Relaxed surfaces of CaCdMgP2 (P3m1)

Miller indices refer to the conventional cell with roughly a = 4.3 Å, c = 7.0 Å. A slab's termination, or an adsorbate's site, needn't be the most stable one. Unless it was free, the lattice is the bulk crystal's, which may come from another functional.

A (01-11) slab (5 Ca, 5 Cd, 5 Mg and 10 P atoms), relaxed in r2SCAN with the first 11 atoms held:
25
Lattice="4.2573 0 0 -2.1287 7.8972 0 0 0 30.0266" pbc="T T F"
Ca 2.129 1.721 11.757
P 0 3.835 12.032
Mg 2.129 5.134 12.735
Cd 0 0.047 14.031
P 2.129 1.356 14.73
Ca 0 3.443 15.018
P 2.129 5.556 15.292
Mg 0 6.855 15.996
Cd 2.129 1.769 17.291
P 0 3.077 17.99
Ca 2.129 5.164 18.278
Cd 2.129 4.493 7.816
P 0 5.862 8.103
Ca 0 0.043 8.547
P 2.129 2.105 8.766
Mg 0 3.329 9.514
Cd 0 6.186 10.705
P 2.129 7.511 11.457
P 0 7.283 18.561
Mg 0 0.711 19.278
Cd 0 3.596 20.518
P 2.129 4.803 21.406
Ca 0 6.841 21.46
P 0 1.081 21.841
Mg 2.129 2.385 22.215

A (11-20) slab (6 Ca, 6 Cd, 6 Mg and 12 P atoms), relaxed in r2SCAN:
30
Lattice="6.9837 0 0 0 7.3739 0 0 0 25.6634" pbc="T T F"
P 5.187 6.037 7.369
P 1.787 1.288 7.524
Mg 2.641 6.278 7.637
Cd 4.367 1.079 7.689
Ca -0.001 3.652 7.721
Ca 6.981 7.369 9.529
P 5.288 2.48 9.639
P 1.724 4.916 9.608
Cd 4.477 4.964 9.597
Mg 2.555 2.456 9.65
Mg 2.562 6.159 11.748
P 1.746 1.241 11.794
Cd 4.442 1.228 11.78
Ca 0.007 3.696 11.805
P 5.27 6.149 11.768
Ca 0.007 0.009 13.858
Mg 2.562 2.472 13.916
P 5.27 2.462 13.895
P 1.746 4.928 13.87
Cd 4.442 4.915 13.884
Mg 2.555 6.143 16.013
P 5.288 6.167 16.024
P 1.724 1.229 16.055
Cd 4.477 1.277 16.066
Ca 6.981 3.682 16.134
Ca -0.001 7.339 17.942
Mg 2.641 2.591 18.026
Cd 4.367 4.766 17.975
P 1.787 4.975 18.139
P 5.187 2.35 18.294

A (0001) slab (2 Ca, 2 Cd, 2 Mg and 4 P atoms), relaxed in r2SCAN with the first 4 atoms held:
10
Lattice="4.2573 0 0 -2.1287 3.687 0 0 0 27.1069" pbc="T T F"
P 0 2.458 11.793
Mg 2.129 1.229 12.613
Cd 0 2.458 14.494
P 2.129 1.229 15.324
Cd 0 2.458 7.693
P 2.129 1.229 8.3
Ca 0 0 10.068
Ca 0 0 17.029
P 0 2.458 18.841
Mg 2.129 1.229 19.424

A (01-12) slab (6 Ca, 6 Cd, 6 Mg and 12 P atoms), relaxed in r2SCAN with the first 10 atoms held:
30
Lattice="4.2573 0 0 0 10.1561 0 0 0 28.5126" pbc="T T F"
P 2.129 7.443 12.581
Mg 0 8.9 12.83
Ca 0 5.354 12.999
Cd 0 1.821 13.155
P 2.129 3.285 13.397
P 0 10.12 15.116
Mg 2.129 1.421 15.365
Ca 2.129 8.031 15.535
Cd 2.129 4.498 15.69
P 0 5.962 15.932
P 2.129 2.116 7.594
Mg 0 3.379 7.829
Ca 0 0.17 7.931
P 2.129 8.151 8.211
Cd 0 6.832 8.329
P 0 4.82 9.994
Mg 2.129 6.217 10.32
Ca 2.129 2.638 10.436
Cd 2.129 9.284 10.574
P 0 0.579 10.885
P 2.129 2.653 17.636
Mg 0 4.091 17.918
Ca 0 0.581 18.105
Cd 0 7.184 18.191
P 2.129 8.608 18.597
P 0 5.303 20.223
Mg 2.129 6.612 20.218
Ca 2.129 3.161 20.575
Cd 2.129 10.129 20.717
P 0 1.273 20.993
